Relaxed structures from a DFT study of an As vacancy near the interface of Al2O3 on cation-terminated In0.5Ga0.5As(001)

They can include metastable forms and reference structures, such as a clean host or a free molecule. Learned potentials proposed many of the starting structures, and made any amorphous part.

A periodic cell (Al116As95Ga56H4In56O196, charge -2, net moment 1 μB), relaxed in HSE06:
523
Lattice="11.849 11.7451 0 -11.849 11.7451 0 0.4268 0.5867 31.418" pbc="T T T"
Ga -2.77 3.179 0.043
In -5.347 5.658 0.039
O -3.974 10.59 0.145
O 7.878 10.616 0.133
In 0.542 11.852 0.123
Ga -2.775 14.891 0.08
In -5.319 17.448 0.063
Ga 2.7 3.312 0.24
In -11.401 11.836 0.15
In -0.425 6.653 0.28
Ga 2.678 15.082 0.266
In -0.471 18.395 0.307
In -5.709 11.799 0.481
In 6.154 11.823 0.488
Ga -8.949 9.169 0.877
Ga 2.98 9.177 0.877
Ga -2.874 9.276 0.864
Ga 8.951 9.307 0.903
As 4.41 4.755 1.527
As 4.382 16.52 1.533
As -1.567 4.731 1.636
As 7.619 13.674 1.587
As -4.19 13.549 1.665
As -1.607 16.468 1.668
As -4.297 7.458 1.77
As 1.58 7.478 1.821
As -10.131 13.417 1.833
As 7.496 7.539 1.857
As -1.276 10.767 1.892
As 1.74 13.421 1.862
As 1.495 19.254 1.873
As -7.412 10.618 2.027
As 10.435 10.865 2.005
As 4.492 10.618 2.063
In 0.105 3.27 3.094
In -5.899 15.023 3.084
In 0.068 14.974 3.105
In 5.851 14.979 3.117
Ga 3.144 6.101 3.208
Ga -2.801 12.108 3.233
Ga 3.078 17.838 3.201
Ga -2.936 6.054 3.263
In -5.833 8.951 3.295
In 0.135 9.121 3.33
Ga 8.847 12.306 3.31
Ga -2.953 17.857 3.276
Ga -8.829 12.086 3.419
In 0.005 20.905 3.358
In 6.098 9.083 3.546
Ga 3.118 12.133 3.451
As 1.733 4.643 4.639
As -4.189 10.525 4.63
As 1.716 16.347 4.644
As -1.453 1.921 4.686
As -4.295 4.583 4.678
As -7.491 7.581 4.739
As -1.511 7.574 4.673
As -7.363 13.547 4.722
As -1.504 13.581 4.713
As -4.311 16.372 4.706
As -1.632 19.39 4.746
As 4.341 7.598 4.765
As -10.158 10.538 4.804
As 1.751 10.532 4.793
As 4.719 13.342 4.833
In 7.203 11.389 5.289
In 0.026 0.31 6.143
In -5.831 6.097 6.141
In 0.131 6.124 6.116
Ga -2.855 9.062 6.143
In -5.79 11.983 6.124
In 0.098 12.04 6.133
Ga 3.162 14.847 6.081
In 0.085 17.88 6.085
Ga -2.886 3.189 6.211
Ga 3.053 3.207 6.178
In 5.981 6.129 6.181
Ga -8.803 9.066 6.232
Ga 8.715 9.136 6.2
Ga -2.901 14.963 6.186
Ga 3.114 9.123 6.311
As 4.658 10.687 7.399
As 7.607 13.238 7.416
As 1.676 1.727 7.627
As -1.49 4.687 7.617
As -4.242 7.599 7.606
As 1.682 7.588 7.648
As -1.497 10.545 7.604
As 10.333 10.512 7.602
As -7.401 10.551 7.635
As -4.235 13.451 7.645
As 1.739 13.459 7.602
As -1.488 16.415 7.617
As 4.431 16.367 7.6
As 1.679 19.302 7.633
As 4.401 4.659 7.659
As 7.562 7.546 7.712
In 6.048 14.777 8.921
In 5.932 9.124 9.037
Ga 3.165 11.916 8.962
Ga 8.993 12 9.049
In 0.081 3.199 9.093
Ga -2.864 6.128 9.072
Ga 3.044 6.133 9.112
In -5.829 9.056 9.092
In 0.071 9.056 9.082
Ga -8.798 12.008 9.087
Ga -2.853 11.986 9.097
In -5.835 14.934 9.095
In 0.121 14.915 9.051
Ga 3.075 17.829 9.066
Ga -2.861 17.852 9.102
In 0.074 20.798 9.062
As -4.245 4.588 10.456
As -10.178 10.521 10.538
As 1.704 10.531 10.496
As 7.623 10.503 10.528
As 4.434 13.439 10.504
As 1.68 16.41 10.545
As 4.436 19.295 10.549
As 1.665 4.679 10.571
As -1.509 7.579 10.571
As 4.431 7.584 10.565
As -4.227 10.513 10.567
As 10.355 13.449 10.561
As -7.434 13.475 10.568
As -1.473 13.455 10.56
As -4.222 16.392 10.573
As -1.492 19.322 10.569
Ga 3.037 3.216 12.002
In 6.054 6.143 12.043
Ga -2.881 9.022 12.03
Ga 3.007 9.03 11.96
Ga 8.959 9.034 12.005
In -5.795 12.028 12.008
In 0.128 11.971 12.018
In 6.069 12.019 11.97
In 11.943 11.981 12.042
Ga -2.841 14.94 12.014
Ga 3.068 14.931 11.95
Ga 8.991 14.951 11.981
In 6.067 17.817 11.994
Ga 3.024 20.763 11.959
In 0.093 6.137 12.07
In 0.11 17.871 12.052
As 4.411 10.504 13.342
As -7.441 10.493 13.355
As 1.66 1.789 13.48
As -1.491 4.633 13.525
As 4.43 4.655 13.479
As -4.203 7.533 13.541
As 1.669 7.631 13.549
As -1.511 10.483 13.477
As 10.322 10.478 13.483
As -4.213 13.524 13.489
As 1.677 13.536 13.459
As 7.63 13.529 13.469
As -1.471 16.381 13.532
As 4.431 16.378 13.459
As 1.678 19.365 13.54
As -4.187 19.313 13.568
Ga -8.766 11.998 14.759
Ga 3.09 12.001 14.75
Ga 3.063 6.111 14.932
In -5.849 9.102 14.859
In 5.993 9.128 14.866
Ga -2.847 12.012 14.887
Ga 8.992 12.024 14.88
Ga 3.072 17.842 14.919
In -0.031 8.992 15.042
In -5.863 14.935 14.983
In 5.985 14.924 14.975
In -0.03 20.733 15.032
In 0.087 3.21 15.067
Ga -2.825 6.048 15.055
In 0.105 14.948 15.06
Ga -2.816 17.799 15.057
As -10.25 10.693 16.218
As 1.602 10.7 16.216
As -4.396 10.737 16.293
As 7.451 10.753 16.3
As -7.326 13.221 16.331
As 4.521 13.22 16.331
As 4.51 7.565 16.374
As 4.509 19.3 16.371
As 1.765 4.691 16.48
As -1.47 13.339 16.475
As 10.372 13.341 16.477
As -4.202 16.279 16.523
As 7.64 16.275 16.52
As 1.772 16.434 16.479
As -1.453 7.435 16.664
As -1.447 19.184 16.667
Ga 2.904 9.05 17.409
Ga 2.906 20.789 17.408
Ga -3.087 9.096 17.491
Ga 8.763 9.103 17.488
Ga -8.767 14.652 17.634
Ga 3.083 14.651 17.636
In -5.43 6.437 17.791
In -5.429 18.187 17.79
In 0.418 0.509 17.999
In 0.422 12.253 18.001
Ga -2.973 14.56 17.995
Ga 8.873 14.564 17.996
O 1.542 7.993 18.165
O 1.544 19.736 18.167
In 0.497 6.187 18.283
In -5.75 12.132 18.268
In 6.099 12.138 18.271
In 0.501 17.929 18.285
O -4.459 8.148 18.394
O 7.392 8.152 18.391
O 1.632 2.124 18.593
O 1.632 13.871 18.597
O -3.995 13.235 18.926
O 7.854 13.239 18.928
H -2.206 3.702 19.021
O -7.503 15.08 18.954
O 4.344 15.079 18.957
H -2.205 15.439 19.024
O -9.002 10.01 19.091
O 2.845 10.012 19.093
O -3.076 10.15 19.114
O 8.774 10.153 19.114
O 3.395 6.022 19.522
O 3.388 17.765 19.524
Al 1.385 8.98 19.595
O -7.479 12.447 19.605
O 4.368 12.448 19.606
Al 1.384 20.727 19.594
O -6.093 10.253 19.672
O 5.756 10.253 19.675
O 0.741 4.63 19.759
Al 4.599 4.839 19.797
Al -4.605 9.291 19.751
Al 7.245 9.293 19.751
O 0.737 16.375 19.763
Al 4.595 16.584 19.8
O -5.76 17.576 19.788
O 6.082 17.578 19.787
O -0.304 9.352 19.855
O -0.186 11.778 19.924
O 11.665 11.777 19.924
O -0.305 21.097 19.853
Al 1.181 2.966 20.075
Al -1.634 10.638 20.121
Al 10.216 10.639 20.121
Al -7.779 10.79 20.143
Al 4.07 10.79 20.144
Al 1.18 14.712 20.078
O -0.031 6.968 20.468
O -0.034 18.713 20.468
Al -7.44 13.996 20.579
Al 4.407 13.996 20.582
Al -3.808 13.228 20.747
Al 8.042 13.229 20.747
O -0.347 2.506 20.834
O -0.348 14.251 20.838
O -5.542 13.964 20.901
O 6.306 13.962 20.899
Al 3.128 6.813 21.003
O 2.302 8.323 20.956
Al 3.123 18.56 21.003
O 2.298 20.071 20.957
O 2.63 2.939 21.093
O -2.247 12.235 21.107
O 9.604 12.237 21.107
O 2.628 14.687 21.098
Al 0.487 5.521 21.24
O -4.625 8.209 21.192
O 7.226 8.209 21.191
Al 0.48 17.267 21.245
Al -0.804 8.347 21.34
Al -0.806 20.091 21.34
Al -5.625 6.714 21.354
Al 6.23 6.712 21.355
O -2.227 9.533 21.4
O -7.066 15.773 21.384
O 4.784 15.773 21.385
O -2.227 21.279 21.399
O -3.245 14.845 21.502
O 8.605 14.845 21.499
Al -0.389 12.581 21.607
Al 11.461 12.582 21.607
O -8.629 10.632 21.797
O 3.221 10.633 21.797
O -4.467 11.944 21.926
O 7.383 11.945 21.925
Al -5.102 15.439 21.913
Al 6.742 15.438 21.909
Al -1.518 3.287 21.953
O 2.149 5.663 21.99
O 4.585 6.931 21.984
Al -1.519 15.032 21.956
O 2.144 17.412 21.993
O 4.581 18.68 21.984
O -0.856 4.916 22.231
O -7.506 12.949 22.176
O 4.343 12.948 22.177
O -0.863 16.663 22.236
O 6.966 17.188 22.349
Al 3.101 4.089 22.439
O -10.57 12.679 22.386
O 1.277 12.679 22.388
Al 3.095 15.837 22.445
O -4.886 17.19 22.359
O -1.919 7.394 22.47
Al -3.321 8.552 22.487
O 0.376 9.046 22.531
Al 2.193 9.259 22.469
O -1.918 19.142 22.472
Al -3.32 20.3 22.489
O 0.372 20.794 22.53
Al 2.187 21.006 22.469
Al -5.827 12.843 22.616
Al 6.022 12.843 22.615
Al -2.827 11.497 22.797
Al 9.022 11.5 22.797
Al -8.945 12.121 22.818
Al 2.903 12.122 22.82
O -0.941 11.434 22.994
O 10.907 11.438 22.997
O -0.807 2.346 23.276
O -0.812 14.091 23.279
O -5.282 14.442 23.357
O 6.567 14.443 23.354
Al -1.531 6.036 23.489
Al -1.544 17.782 23.497
O 1.641 3.752 23.612
O 2.922 8.11 23.629
O 1.633 15.501 23.616
O 2.912 19.857 23.63
O 4.189 4.765 23.7
O -3.264 9.964 23.651
O 8.589 9.968 23.652
O 4.181 16.517 23.699
Al 1.059 2.069 23.788
Al 3.843 6.57 23.806
O -4.218 7.692 23.828
O 7.639 7.698 23.831
Al -0.006 10.23 23.809
Al 1.056 13.816 23.79
Al 3.826 18.317 23.805
Al -0.012 21.974 23.811
Al -4.525 5.988 24.032
O -2.955 12.896 23.955
O 8.893 12.904 23.951
Al -4.552 17.746 24.05
O 1.826 10.335 24.061
O 1.819 22.081 24.062
O -2.861 5.183 24.239
O -2.875 16.937 24.253
O -0.066 6.366 24.444
O -5.63 12.211 24.382
O 6.219 12.213 24.38
O -9.021 13.033 24.362
O 2.826 13.043 24.36
O -0.077 18.111 24.453
Al -4.46 13.518 24.586
Al 7.387 13.521 24.585
Al 1.217 5.116 24.726
O 5.316 6.833 24.729
Al 1.204 16.86 24.735
O 5.288 18.571 24.745
Al -1.514 13.454 24.935
Al 10.337 13.452 24.929
Al -3.647 8.953 25.087
Al 2.432 8.981 25.09
Al 8.206 8.958 25.088
Al 2.423 20.728 25.092
O 0.269 1.462 25.239
O 2.657 5.956 25.242
O -0.792 9.576 25.235
O 0.266 13.209 25.24
O -5.032 16.543 25.248
O 6.823 16.555 25.24
O 2.646 17.702 25.248
O -0.797 21.323 25.239
Al -6.789 16.407 25.25
Al 5.058 16.45 25.252
O -5.468 9.562 25.393
O 6.384 9.567 25.393
O -2.344 7.585 25.546
O -2.348 19.332 25.56
Al -3.288 4.163 25.725
Al -0.419 7.784 25.705
Al -3.293 15.908 25.735
Al -0.428 19.528 25.714
O -1.579 3.386 25.812
O -1.582 15.131 25.821
Al -6.434 8.18 25.895
Al 5.428 8.179 25.894
Al -5.726 11.246 25.872
Al 6.117 11.25 25.874
Al -8.126 13.22 25.891
Al 3.724 13.243 25.887
O -3.969 14.274 26.032
O 7.876 14.281 26.031
O -7.209 14.79 25.972
O 4.638 14.818 25.97
O 1.273 8.329 26.209
O 3.755 8.766 26.21
O 1.265 20.076 26.213
O 3.745 20.52 26.213
O 1.064 4.321 26.309
O -2.071 12.27 26.308
O 9.775 12.274 26.301
O 1.055 16.069 26.32
O -7.232 11.83 26.544
O 4.614 11.848 26.54
O -3.23 9.723 26.675
O 8.618 9.729 26.676
Al -1.533 10.528 26.695
Al 10.31 10.532 26.699
Al 0.77 1.064 26.843
Al 0.773 12.814 26.843
O 4.542 5.38 26.898
O 4.533 17.145 26.91
Al 2.642 5.122 27.02
Al 2.63 16.878 27.026
Al -0.391 3.682 27.109
O -0.69 6.59 27.058
Al -2.454 6.688 27.057
O -5.272 7.505 27.092
O 6.59 7.49 27.083
O 0.284 11.196 27.066
O -9.426 13.24 27.127
O 2.423 13.26 27.123
Al -0.397 15.43 27.121
O -0.696 18.339 27.073
Al -2.46 18.431 27.07
O 0.27 22.942 27.077
O -3.134 5.095 27.246
O -4.86 12.07 27.226
O 6.982 12.083 27.223
O -3.137 16.836 27.264
Al -3.364 13.075 27.401
Al 8.482 13.081 27.395
Al 2.634 8.111 27.596
Al 2.618 19.866 27.601
Al -6.987 15.43 27.745
Al 4.857 15.448 27.741
O -0.268 2.079 27.879
O -0.267 13.824 27.886
O 1.942 6.474 27.975
Al -4.208 8.881 28.026
Al 7.647 8.881 28.022
O 1.928 18.227 27.987
Al 5.608 6.363 28.136
Al 5.596 18.122 28.142
O 3.116 3.826 28.207
O -0.999 9.48 28.201
O 3.111 15.584 28.211
O -1.013 21.228 28.216
O 4.188 7.579 28.41
O -5.786 9.74 28.44
O 6.065 9.727 28.412
Al -6.401 12.127 28.37
Al 5.443 12.151 28.368
O 4.173 19.342 28.416
Al 0.284 6.229 28.455
O -2.973 7.51 28.458
O -6.922 13.855 28.469
O 4.924 13.875 28.469
O -3.184 14.468 28.52
O 8.688 14.48 28.516
O -5.608 16.404 28.491
O 6.243 16.416 28.485
Al 0.271 17.983 28.475
O -2.975 19.257 28.472
Al 0.414 10.41 28.606
Al 0.391 22.164 28.622
O -0.06 4.514 28.693
O 2.006 9.54 28.686
Al -3.871 16.023 28.739
Al 7.981 16.037 28.719
O -0.074 16.265 28.706
O 1.984 21.294 28.692
Al -8.749 13.707 28.769
Al 3.098 13.726 28.765
O -2.56 12.132 28.879
O 9.271 12.136 28.863
O -8.107 11.913 29.15
O 3.735 11.927 29.14
Al -1.145 13.093 29.28
Al 10.674 13.116 29.267
Al -1.843 8.511 29.449
Al -6.647 8.601 29.437
Al 5.223 8.589 29.422
O -3.382 9.566 29.481
O 8.452 9.57 29.484
Al -1.859 20.267 29.472
O -0.381 7.225 29.676
O -0.005 11.74 29.746
O -0.399 18.978 29.699
O 6.203 7.144 29.757
O -5.663 7.154 29.761
Al -8.812 10.501 29.781
Al 3.064 10.495 29.772
Al -3.74 11.212 29.804
Al 8.096 11.219 29.799
O -5.308 12.053 29.85
O 6.527 12.054 29.847
O -0.047 23.495 29.755
O 1.73 2.122 29.915
O 1.726 13.883 29.915
Al 0.671 3.538 30.029
Al 0.654 15.294 30.044
O -3.524 4.844 30.41
O -3.531 16.537 30.448
O -0.941 2.695 30.545
O -7.669 9.398 30.597
O 4.219 9.402 30.58
O -0.947 14.427 30.558
H -7.692 14.987 30.677
H 4.127 15.014 30.69
O 1.529 4.641 31.07
O 1.501 16.398 31.088
O -1.407 8.822 31.172
O -1.44 20.578 31.205
O -9.702 10.796 31.263
O 2.202 10.79 31.268
